Relaxed point defects in SnSe (Pnma)

Each is one defect in a periodic cell, named by the atoms that it adds and removes. Nearby atoms may have rearranged, and its site needn't be the most stable one. Unless it was free, the lattice is the bulk crystal's, which may come from another functional.

One Se vacancy (Se23Sn24, charge +2), relaxed in r2SCAN+rVV10:
47
Lattice="0 -4.1212 -9.1528 0 -8.2425 9.1528 -11.5269 0 -4.5764" pbc="T T T"
Se -9.747 -5.167 -11.257
Sn -7.021 -5.077 -10.683
Se -4.091 -5.214 -9.253
Se -7.439 -2.91 -8.9
Sn -10.252 -7.249 -8.567
Sn -10.266 -3.09 -8.557
Sn -4.379 -3.169 -7.441
Se -9.824 -9.364 -6.798
Se -9.852 -5.152 -6.798
Se -1.619 -3.1 -6.846
Sn -7.125 -5.064 -6.339
Sn -1.344 -5.195 -5.059
Se -4.064 -9.337 -4.685
Se -4.052 -5.21 -4.678
Se -7.427 -7.155 -4.572
Se -7.421 -2.975 -4.576
Sn -10.152 -7.264 -4.077
Sn -10.129 -3.081 -4.025
Sn -10.688 -11.377 -3.704
Sn -4.387 -7.279 -2.88
Sn -4.391 -3.143 -2.88
Se -1.655 -3.112 -2.356
Se -1.665 -7.224 -2.333
Se -9.835 -5.162 -2.274
Se -9.766 -9.292 -2.233
Sn -7.127 -5.099 -1.816
Sn -7.015 -9.216 -1.735
Sn -1.381 -9.248 -0.551
Sn -1.37 -1.058 -0.586
Sn -1.332 -5.149 -0.501
Se -4.082 -9.353 -0.101
Se -4.043 -5.208 -0.114
Se -7.41 -7.15 -0.006
Se -7.469 -3.138 0.173
Sn -10.144 -7.212 0.434
Sn -4.387 -7.261 1.739
Sn -4.328 -3.179 1.717
Se -1.656 -7.222 2.212
Se -1.653 -3.085 2.209
Se -9.911 -9.182 2.352
Sn -7.235 -9.361 2.576
Sn -7.125 -4.868 2.565
Sn -1.351 -5.157 4.019
Sn -1.346 -9.196 4.095
Se -4.054 -9.316 4.474
Sn -4.361 -7.263 6.288
Se -1.678 -7.213 6.783

One Se vacancy (Se23Sn24, charge +1, atomic moments summing to 0.5 μB), loosely relaxed in r2SCAN+rVV10:
47
Lattice="0 -4.1212 -9.1528 0 -8.2425 9.1528 -11.5269 0 -4.5764" pbc="T T T"
Se -9.762 -5.189 -11.284
Sn -7.024 -5.068 -10.728
Se -4.106 -5.203 -9.27
Se -7.412 -2.955 -8.938
Sn -10.234 -7.224 -8.584
Sn -10.186 -3.093 -8.587
Sn -4.423 -3.128 -7.446
Se -1.604 -3.088 -6.901
Se -9.833 -9.325 -6.806
Se -9.856 -5.151 -6.788
Sn -7.133 -5.043 -6.313
Sn -1.342 -5.176 -5.086
Se -4.063 -9.35 -4.699
Se -4.057 -5.204 -4.684
Se -7.429 -7.177 -4.549
Se -7.433 -2.979 -4.517
Sn -10.159 -7.258 -4.08
Sn -10.145 -3.069 -4.041
Sn -10.578 -11.385 -3.763
Sn -4.386 -7.287 -2.892
Sn -4.426 -3.143 -2.869
Se -1.682 -3.107 -2.371
Se -1.66 -7.224 -2.343
Se -9.84 -5.161 -2.279
Se -9.787 -9.278 -2.217
Sn -7.134 -5.099 -1.769
Sn -7.055 -9.241 -1.734
Sn -1.372 -9.272 -0.566
Sn -1.37 -1.058 -0.592
Sn -1.341 -5.144 -0.519
Se -4.081 -9.332 -0.112
Se -4.059 -5.211 -0.113
Se -7.409 -7.171 0.027
Se -7.471 -3.12 0.174
Sn -10.143 -7.234 0.483
Sn -4.381 -7.261 1.735
Sn -4.363 -3.163 1.704
Se -1.652 -7.235 2.204
Se -1.67 -3.091 2.207
Se -9.87 -9.233 2.343
Sn -7.142 -4.959 2.641
Sn -7.169 -9.167 2.794
Sn -1.339 -5.161 4.012
Sn -1.326 -9.225 4.077
Se -4.063 -9.332 4.444
Sn -4.388 -7.289 6.267
Se -1.69 -7.232 6.776

One Sn vacancy (Se24Sn23, charge -2), relaxed in r2SCAN+rVV10:
47
Lattice="0 -4.1212 -9.1528 0 -8.2425 9.1528 -11.5269 0 -4.5764" pbc="T T T"
Se -9.925 -5.156 -11.365
Se -4.059 -5.207 -9.241
Se -7.456 -3.064 -9.119
Sn -10.135 -7.231 -8.711
Sn -10.152 -3.07 -8.662
Sn -4.39 -3.137 -7.426
Se -9.872 -5.155 -6.861
Se -1.664 -3.077 -6.941
Se -9.835 -9.28 -6.84
Sn -7.186 -5.104 -6.319
Sn -1.293 -5.118 -5.127
Se -4.041 -9.305 -4.66
Se -4.044 -5.207 -4.659
Se -7.443 -7.157 -4.482
Se -7.469 -3.041 -4.504
Sn -10.154 -7.303 -3.955
Sn -10.191 -3.031 -3.961
Sn -4.411 -3.154 -2.853
Sn -4.405 -7.274 -2.842
Se -1.675 -7.217 -2.323
Se -1.687 -3.074 -2.329
Se -9.821 -5.154 -2.188
Se -9.871 -9.248 -2.145
Sn -7.286 -0.959 -1.851
Sn -7.221 -9.213 -1.759
Sn -7.107 -5.092 -1.712
Sn -1.28 -9.29 -0.531
Sn -1.306 -5.132 -0.531
Sn -1.328 -0.994 -0.512
Se -4.031 -9.312 -0.074
Se -4.049 -5.197 -0.08
Se -7.398 -7.146 0.113
Se -7.42 -3.019 0.056
Sn -10.144 -7.263 0.445
Sn -4.407 -7.272 1.73
Sn -4.425 -3.145 1.728
Se -9.827 -9.264 2.318
Se -1.675 -7.195 2.252
Se -1.679 -3.097 2.259
Sn -7.117 -9.158 2.877
Sn -7.166 -5.167 2.868
Sn -1.329 -9.26 4.035
Sn -1.319 -5.137 4.093
Se -4.06 -9.351 4.461
Se -7.447 -7.176 4.656
Sn -4.553 -7.273 6.223
Se -1.718 -7.216 6.819

One interstitial Se atom (Se25Sn24, charge -2), relaxed in r2SCAN+rVV10:
49
Lattice="0 -4.1212 -9.1528 0 -8.2425 9.1528 -11.5269 0 -4.5764" pbc="T T T"
Se -9.838 -5.189 -11.5
Se -4.065 -5.194 -9.277
Se -7.498 -3.483 -9.001
Sn -10.171 -7.228 -8.596
Sn -10.28 -3.204 -8.611
Sn -4.362 -3.146 -7.36
Se -1.635 -3.121 -7.022
Se -9.874 -5.171 -6.799
Se -9.796 -9.17 -6.697
Sn -7.077 -5.059 -6.447
Sn -1.358 -5.153 -5.184
Se -4.065 -5.178 -4.822
Se -3.915 -9.295 -4.688
Se -7.493 -6.975 -4.638
Se -7.434 -3.026 -4.612
Sn -10.148 -11.474 -4.275
Sn -10.16 -7.157 -4.18
Sn -10.16 -3.149 -4.091
Sn -4.381 -3.112 -3.045
Sn -4.505 -11.302 -2.828
Sn -4.393 -7.277 -2.78
Se -6.423 -9.235 -2.632
Se -10.124 -9.339 -2.549
Se -1.528 -7.251 -2.353
Se -1.66 -3.091 -2.422
Se -9.801 -5.164 -2.245
Sn -7.092 -1.076 -1.835
Sn -7.066 -5.087 -1.742
Sn -8.081 -9.199 -0.72
Sn -1.279 -5.157 -0.596
Sn -1.359 -0.996 -0.59
Sn -1.292 -9.28 -0.507
Se -3.992 -9.312 -0.091
Se -4 -5.193 -0.126
Se -7.406 -3.043 0.041
Se -7.371 -6.696 0.361
Sn -10.218 -7.145 0.71
Sn -4.346 -7.258 1.693
Sn -4.385 -3.123 1.676
Se -1.616 -7.17 2.179
Se -1.637 -3.094 2.178
Se -9.934 -9.371 2.371
Sn -7.169 -9.307 2.65
Sn -7.032 -5.073 2.834
Sn -1.276 -9.272 3.917
Sn -1.257 -5.129 3.993
Se -4.025 -9.332 4.311
Se -7.44 -7.331 4.427
Se -1.563 -7.175 6.769

One interstitial Se atom (Se25Sn24, charge -1, atomic moments summing to 0.6 μB), loosely relaxed in r2SCAN+rVV10:
49
Lattice="0 -4.1212 -9.1528 0 -8.2425 9.1528 -11.5269 0 -4.5764" pbc="T T T"
Se -9.831 -5.182 -11.469
Se -4.044 -5.195 -9.275
Se -7.544 -3.385 -8.955
Sn -10.172 -7.213 -8.616
Sn -10.354 -3.223 -8.587
Sn -4.348 -3.152 -7.372
Se -1.621 -3.122 -7.026
Se -9.879 -5.183 -6.784
Se -9.821 -9.165 -6.723
Sn -7.101 -5.062 -6.429
Sn -1.368 -5.158 -5.194
Se -4.069 -5.171 -4.824
Se -3.896 -9.3 -4.704
Se -7.481 -7.016 -4.649
Se -7.442 -3.032 -4.591
Sn -10.115 -11.461 -4.22
Sn -10.154 -7.155 -4.151
Sn -10.167 -3.135 -4.095
Sn -4.379 -3.133 -3.026
Sn -4.425 -11.345 -2.834
Sn -4.343 -7.256 -2.806
Se -6.344 -9.265 -2.713
Se -10.109 -9.313 -2.415
Se -1.521 -7.248 -2.356
Se -1.657 -3.102 -2.404
Se -9.8 -5.146 -2.264
Sn -7.07 -5.083 -1.752
Sn -7.101 -1.03 -1.809
Sn -7.962 -9.212 -0.837
Sn -1.306 -5.162 -0.587
Sn -1.339 -1.011 -0.583
Sn -1.301 -9.262 -0.489
Se -3.994 -9.314 -0.081
Se -4.024 -5.209 -0.125
Se -7.402 -3.038 0.045
Se -7.477 -6.819 0.302
Sn -10.36 -7.089 0.707
Sn -4.34 -7.262 1.709
Sn -4.38 -3.132 1.667
Se -1.622 -7.185 2.192
Se -1.639 -3.089 2.164
Se -9.873 -9.332 2.258
Sn -7.109 -9.305 2.692
Sn -7.079 -5.075 2.794
Sn -1.326 -9.284 3.937
Sn -1.259 -5.12 3.973
Se -4.055 -9.35 4.32
Se -7.441 -7.309 4.433
Se -1.533 -7.172 6.799

One interstitial Sn atom (Se24Sn25, charge +4), loosely relaxed in r2SCAN+rVV10:
49
Lattice="0 -4.1212 -9.1528 0 -8.2425 9.1528 -11.5269 0 -4.5764" pbc="T T T"
Se -9.871 -5.358 -11.218
Sn -7.147 -4.954 -10.956
Se -4.096 -5.21 -9.275
Se -7.482 -3.026 -9.004
Sn -10.171 -7.194 -8.6
Sn -10.247 -3.088 -8.562
Sn -4.467 -3.178 -7.445
Se -9.89 -5.143 -6.79
Se -1.713 -3.119 -6.822
Se -10.017 -9.327 -6.732
Sn -7.203 -4.913 -6.509
Sn -1.385 -5.178 -5.005
Se -4.055 -9.322 -4.692
Se -7.216 -7.106 -4.721
Se -4.093 -5.219 -4.734
Se -7.41 -3.018 -4.554
Sn -8.627 -9.291 -4.508
Sn -10.121 -3.147 -4.086
Sn -10.97 -7.003 -3.669
Sn -10.846 -11.636 -3.626
Sn -4.422 -7.251 -2.93
Sn -4.494 -3.162 -2.927
Se -1.695 -7.212 -2.415
Se -1.692 -3.089 -2.4
Se -9.897 -9.234 -2.219
Se -9.86 -5.09 -2.164
Sn -7.121 -5.129 -1.765
Sn -6.686 -9.169 -1.424
Sn -1.266 -9.294 -0.732
Sn -1.382 -5.122 -0.658
Sn -1.407 -1.045 -0.64
Se -4.031 -5.212 -0.166
Se -4.09 -9.383 -0.111
Se -7.456 -3.11 0.141
Se -7.385 -7.095 0.165
Sn -10.104 -7.318 0.572
Sn -4.086 -3.103 1.603
Sn -4.461 -7.309 1.659
Sn -6.495 -4.614 2.303
Se -1.56 -3.095 2.259
Se -9.88 -9.277 2.422
Se -1.729 -7.21 2.399
Sn -7.183 -9.191 2.82
Sn -1.321 -9.292 4.146
Sn -1.349 -5.099 4.184
Se -4.03 -9.357 4.416
Se -7.322 -7.359 4.881
Sn -4.406 -7.286 6.187
Se -1.666 -7.265 6.691

One interstitial Sn atom (Se24Sn25, charge +2), loosely relaxed in r2SCAN+rVV10:
49
Lattice="0 -4.1212 -9.1528 0 -8.2425 9.1528 -11.5269 0 -4.5764" pbc="T T T"
Se -9.89 -5.206 -11.364
Se -4.033 -5.227 -9.305
Se -7.505 -3.206 -8.94
Sn -10.251 -7.136 -8.62
Sn -10.315 -3.146 -8.605
Sn -4.397 -3.181 -7.496
Se -1.688 -3.074 -6.952
Se -10.003 -9.204 -6.801
Se -9.848 -5.138 -6.787
Sn -7.087 -4.992 -6.375
Sn -1.37 -5.119 -5.139
Se -3.651 -9.303 -4.681
Se -7.644 -7.02 -4.585
Se -4.067 -5.215 -4.646
Se -7.45 -3.033 -4.494
Sn -10.181 -3.121 -4.108
Sn -10.332 -11.388 -3.955
Sn -10.313 -7.253 -3.981
Sn -6.235 -9.275 -3.912
Sn -4.357 -3.154 -2.827
Sn -4.171 -7.165 -2.743
Se -1.559 -7.197 -2.277
Se -9.882 -5.153 -2.251
Se -1.629 -3.119 -2.338
Se -9.875 -9.314 -2.162
Sn -7.186 -0.963 -1.853
Sn -7.139 -5.074 -1.8
Sn -7.318 -9.232 -1.206
Sn -1.308 -5.112 -0.481
Sn -1.293 -1.077 -0.516
Sn -1.413 -9.264 -0.428
Se -4.169 -9.312 -0.125
Se -4.042 -5.244 -0.108
Se -7.488 -3.057 0.067
Se -7.493 -6.996 0.247
Sn -10.293 -7.214 0.615
Sn -4.359 -3.176 1.711
Sn -4.371 -7.267 1.773
Se -1.634 -7.256 2.196
Se -1.649 -3.023 2.156
Se -9.877 -9.337 2.304
Sn -7.348 -4.961 2.361
Sn -7.146 -9.307 2.767
Sn -0.968 -5.099 3.829
Sn -1.323 -9.276 4.029
Se -4.041 -9.356 4.497
Se -7.657 -7.296 4.505
Sn -4.172 -7.386 6.347
Se -1.56 -7.221 6.863

One interstitial Sn atom (Se24Sn25, charge +3, atomic moments summing to 0.7 μB), relaxed in r2SCAN+rVV10:
49
Lattice="0 -4.1212 -9.1528 0 -8.2425 9.1528 -11.5269 0 -4.5764" pbc="T T T"
Se -9.875 -5.32 -11.272
Sn -7.151 -4.958 -11.022
Se -4.077 -5.219 -9.274
Se -7.457 -3.042 -9.049
Sn -10.185 -7.183 -8.636
Sn -10.212 -3.069 -8.549
Sn -4.491 -3.157 -7.485
Se -9.997 -9.302 -6.865
Se -9.857 -5.162 -6.79
Se -1.723 -3.116 -6.826
Sn -7.168 -4.927 -6.479
Sn -1.352 -5.173 -5.006
Se -4.063 -5.192 -4.752
Se -4.052 -9.332 -4.706
Se -7.212 -7.066 -4.728
Sn -8.724 -9.315 -4.462
Se -7.42 -3.045 -4.521
Sn -10.138 -3.154 -4.094
Sn -10.848 -11.518 -3.583
Sn -10.918 -7.109 -3.603
Sn -4.461 -7.242 -2.975
Sn -4.474 -3.161 -2.913
Se -1.705 -7.203 -2.436
Se -1.682 -3.107 -2.372
Se -9.86 -5.1 -2.162
Se -9.967 -9.26 -1.961
Sn -7.117 -5.129 -1.756
Sn -6.748 -9.166 -1.449
Sn -1.22 -9.289 -0.788
Sn -1.35 -5.157 -0.64
Sn -1.373 -1.04 -0.622
Se -4.015 -5.212 -0.158
Se -4.085 -9.36 -0.148
Se -7.459 -3.108 0.133
Se -7.402 -7.101 0.161
Sn -10.142 -7.32 0.539
Sn -4.475 -7.307 1.636
Sn -4.114 -3.113 1.616
Sn -6.563 -4.601 2.336
Se -1.57 -3.097 2.261
Se -9.853 -9.259 2.42
Se -1.736 -7.22 2.394
Sn -7.145 -9.213 2.857
Sn -1.325 -9.294 4.159
Sn -1.345 -5.102 4.176
Se -4.056 -9.354 4.432
Se -7.25 -7.379 4.861
Sn -4.429 -7.278 6.194
Se -1.666 -7.274 6.697

One interstitial Sn atom (Se24Sn25, charge +1, atomic moments summing to 0.5 μB), loosely relaxed in r2SCAN+rVV10:
49
Lattice="0 -4.1212 -9.1528 0 -8.2425 9.1528 -11.5269 0 -4.5764" pbc="T T T"
Se -9.903 -5.256 -11.291
Se -4.026 -5.219 -9.229
Se -7.441 -3.17 -9.125
Sn -10.219 -3.145 -8.715
Sn -10.307 -7.128 -8.582
Sn -4.361 -7.239 -7.376
Sn -4.38 -3.151 -7.427
Se -1.645 -3.087 -6.91
Se -9.87 -5.092 -6.818
Se -9.914 -9.26 -6.745
Sn -7.115 -5.078 -6.423
Sn -1.382 -5.129 -5.071
Se -4.082 -5.192 -4.63
Se -3.813 -9.291 -4.543
Se -7.479 -3.106 -4.507
Sn -6.503 -9.295 -4.398
Se -7.561 -6.76 -4.314
Sn -10.213 -3.101 -4.084
Sn -10.267 -7.181 -3.987
Sn -10.299 -11.429 -3.933
Sn -4.367 -3.135 -2.786
Sn -4.252 -7.151 -2.68
Se -1.585 -7.193 -2.256
Se -1.629 -3.103 -2.311
Se -9.829 -9.276 -2.206
Se -9.952 -5.104 -2.198
Sn -7.133 -0.984 -1.981
Sn -7.144 -5.031 -1.92
Sn -7.185 -9.231 -1.47
Sn -1.327 -5.113 -0.457
Sn -1.297 -1.077 -0.489
Sn -1.385 -9.26 -0.433
Se -4.132 -9.296 -0.096
Se -4.061 -5.186 -0.052
Se -7.556 -3.046 0.105
Se -7.425 -7.021 0.154
Sn -10.238 -7.233 0.593
Sn -4.363 -7.251 1.79
Sn -7.292 -4.961 1.991
Se -1.633 -7.253 2.217
Se -1.654 -3.05 2.226
Se -9.859 -9.346 2.266
Sn -7.148 -9.37 2.765
Sn -1.037 -5.123 3.904
Sn -1.329 -9.282 4.067
Se -4.029 -9.336 4.517
Se -7.567 -7.67 4.83
Sn -4.218 -7.346 6.394
Se -1.571 -7.232 6.872

Se in place of one Sn atom (Se25Sn23, charge +2), relaxed in r2SCAN+rVV10:
48
Lattice="0 -4.1212 -9.1528 0 -8.2425 9.1528 -11.5269 0 -4.5764" pbc="T T T"
Se -9.84 -5.305 -11.516
Sn -7.041 -5.12 -10.76
Se -4.1 -5.243 -9.239
Se -7.485 -2.971 -9.068
Sn -10.258 -7.247 -8.56
Sn -10.198 -3.06 -8.608
Sn -4.327 -3.168 -7.404
Se -1.609 -3.107 -6.982
Se -9.83 -5.113 -6.809
Se -9.916 -9.276 -6.731
Sn -7.054 -5.061 -6.356
Sn -7.204 -9.136 -6.348
Sn -1.361 -5.156 -5.125
Se -4.077 -5.207 -4.689
Se -4.091 -9.372 -4.62
Se -7.429 -7.096 -4.528
Se -7.403 -3.034 -4.524
Sn -10.152 -7.094 -4.232
Sn -10.125 -3.189 -4.244
Se -9.753 -11.369 -3.55
Sn -4.386 -7.271 -2.851
Sn -4.387 -3.162 -2.864
Se -9.867 -9.097 -2.397
Se -1.674 -7.218 -2.37
Se -9.892 -5.125 -2.355
Se -1.671 -3.107 -2.381
Sn -7.177 -5.076 -1.759
Sn -7.104 -9.116 -1.691
Sn -1.4 -5.151 -0.555
Sn -1.37 -9.249 -0.49
Sn -1.338 -1.067 -0.508
Se -4.113 -9.334 -0.09
Se -4.1 -5.234 -0.095
Se -7.527 -7.097 0.093
Se -7.516 -3.087 0.124
Sn -10.251 -7.211 0.593
Sn -4.404 -3.187 1.73
Sn -4.412 -7.282 1.753
Se -1.699 -7.218 2.201
Se -1.713 -3.113 2.214
Se -9.915 -9.272 2.397
Sn -7.206 -9.219 2.82
Sn -1.369 -9.275 4.005
Sn -1.383 -5.163 4.012
Se -4.076 -9.328 4.487
Se -7.508 -7.145 4.747
Sn -4.313 -7.301 6.379
Se -1.626 -7.231 6.836

Se in place of one Sn atom (Se25Sn23, charge +1, atomic moments summing to 0.7 μB), relaxed in r2SCAN+rVV10:
48
Lattice="0 -4.1212 -9.1528 0 -8.2425 9.1528 -11.5269 0 -4.5764" pbc="T T T"
Se -9.811 -5.445 -11.441
Sn -7.056 -5.16 -10.767
Se -4.087 -5.229 -9.244
Se -7.478 -2.983 -9.089
Sn -10.194 -3.061 -8.658
Sn -10.232 -7.262 -8.59
Sn -4.337 -3.159 -7.41
Se -1.62 -3.102 -6.977
Se -9.834 -5.115 -6.878
Se -9.909 -9.288 -6.744
Sn -7.088 -5.063 -6.41
Sn -7.223 -9.162 -6.332
Sn -1.358 -5.153 -5.128
Se -4.075 -5.203 -4.699
Se -4.11 -9.361 -4.622
Se -7.441 -7.08 -4.563
Se -7.422 -3.048 -4.577
Sn -10.162 -7.1 -4.191
Sn -10.145 -3.204 -4.221
Se -9.711 -11.398 -3.358
Sn -4.398 -7.265 -2.859
Sn -4.401 -3.154 -2.886
Sn -4.326 -11.411 -2.772
Se -1.681 -7.221 -2.365
Se -1.682 -3.091 -2.381
Se -9.848 -8.978 -2.309
Se -9.868 -5.124 -2.316
Sn -7.122 -9.105 -1.703
Sn -7.148 -5.088 -1.749
Sn -1.395 -5.145 -0.565
Sn -1.347 -9.248 -0.483
Sn -1.326 -1.052 -0.506
Se -4.095 -9.328 -0.089
Se -4.101 -5.219 -0.108
Se -7.479 -7.09 0.118
Se -7.477 -3.123 0.156
Sn -10.222 -7.199 0.542
Sn -4.43 -7.272 1.735
Sn -4.403 -3.174 1.724
Se -1.713 -7.197 2.202
Se -1.704 -3.109 2.213
Se -9.923 -9.267 2.342
Sn -7.239 -9.219 2.791
Sn -1.379 -9.259 4.003
Sn -1.402 -5.152 4.027
Se -4.086 -9.316 4.478
Se -7.536 -7.182 4.752
Se -1.627 -7.218 6.841

Sn in place of one Se atom (Se23Sn25, charge -2), loosely relaxed in r2SCAN+rVV10:
48
Lattice="0 -4.1212 -9.1528 0 -8.2425 9.1528 -11.5269 0 -4.5764" pbc="T T T"
Se -9.925 -5.181 -11.423
Se -4.048 -5.221 -9.226
Se -7.444 -3.045 -9.176
Sn -10.16 -7.218 -8.673
Sn -10.164 -3.09 -8.662
Sn -4.526 -3.129 -7.471
Sn -4.445 -7.29 -7.391
Se -1.752 -3.083 -6.89
Se -9.827 -9.199 -6.825
Se -9.855 -5.132 -6.846
Sn -7.077 -9.188 -6.332
Sn -7.148 -5.085 -6.314
Sn -1.356 -5.129 -5.091
Se -4.028 -9.347 -4.622
Se -4.073 -5.224 -4.631
Se -7.448 -7.1 -4.497
Se -7.469 -3.085 -4.475
Sn -10.224 -11.363 -4.074
Sn -10.162 -7.215 -4.048
Sn -10.198 -3.13 -4.048
Sn -4.406 -7.308 -2.814
Sn -4.392 -3.155 -2.82
Se -1.673 -7.204 -2.318
Se -1.67 -3.079 -2.327
Se -9.927 -9.218 -2.204
Se -9.834 -5.164 -2.208
Sn -7.184 -9.271 -1.878
Sn -7.186 -0.885 -1.918
Sn -7.109 -5.096 -1.668
Sn -1.253 -9.321 -0.528
Sn -1.346 -5.127 -0.535
Sn -1.311 -0.964 -0.461
Se -4.009 -9.341 -0.13
Se -4.064 -5.21 -0.065
Se -7.462 -2.977 0.02
Se -7.451 -7.163 0.121
Sn -10.156 -7.205 0.572
Sn -4.407 -7.325 1.707
Se -1.682 -7.209 2.245
Se -9.784 -9.329 2.312
Se -1.673 -3.108 2.272
Sn -7.043 -9.2 2.9
Sn -1.315 -9.269 4.043
Sn -1.332 -5.145 4.081
Se -4.033 -9.367 4.489
Sn -7.385 -7.107 4.793
Sn -4.463 -7.349 6.304
Se -1.642 -7.239 6.818

Sn in place of one Se atom (Se23Sn25, charge -1, atomic moments summing to 0.6 μB), loosely relaxed in r2SCAN+rVV10:
48
Lattice="0 -4.1212 -9.1528 0 -8.2425 9.1528 -11.5269 0 -4.5764" pbc="T T T"
Se -9.975 -5.203 -11.354
Se -4.064 -5.21 -9.295
Se -7.454 -3.051 -9.146
Sn -10.128 -7.246 -8.638
Sn -10.174 -3.075 -8.613
Sn -4.519 -3.139 -7.498
Se -1.757 -3.093 -6.901
Se -9.773 -9.245 -6.79
Se -9.853 -5.152 -6.826
Sn -7.033 -9.123 -6.313
Sn -7.148 -5.085 -6.29
Sn -1.378 -5.128 -5.089
Se -4.023 -9.334 -4.659
Se -4.087 -5.23 -4.637
Se -7.445 -7.097 -4.456
Se -7.462 -3.07 -4.462
Sn -10.192 -3.126 -4.057
Sn -10.257 -11.365 -3.955
Sn -10.168 -7.218 -4.041
Sn -4.39 -7.306 -2.828
Sn -4.391 -3.167 -2.82
Se -1.656 -7.214 -2.338
Se -1.663 -3.087 -2.334
Se -9.952 -9.217 -2.162
Se -9.838 -5.154 -2.229
Sn -7.267 -0.905 -1.882
Sn -7.226 -9.268 -1.844
Sn -7.101 -5.09 -1.697
Sn -1.3 -9.3 -0.538
Sn -1.349 -5.139 -0.539
Sn -1.338 -0.98 -0.502
Se -4.044 -9.351 -0.156
Se -4.067 -5.215 -0.081
Se -7.434 -2.973 0.029
Se -7.418 -7.163 0.091
Sn -10.123 -7.213 0.566
Sn -4.403 -7.326 1.69
Sn -4.42 -3.153 1.72
Se -1.677 -7.222 2.23
Se -1.668 -3.085 2.241
Se -9.762 -9.287 2.331
Sn -7.009 -9.238 2.9
Sn -1.336 -9.274 4.036
Sn -1.326 -5.14 4.043
Se -4.05 -9.363 4.491
Sn -7.411 -7.108 4.76
Sn -4.381 -7.312 6.291
Se -1.625 -7.226 6.795
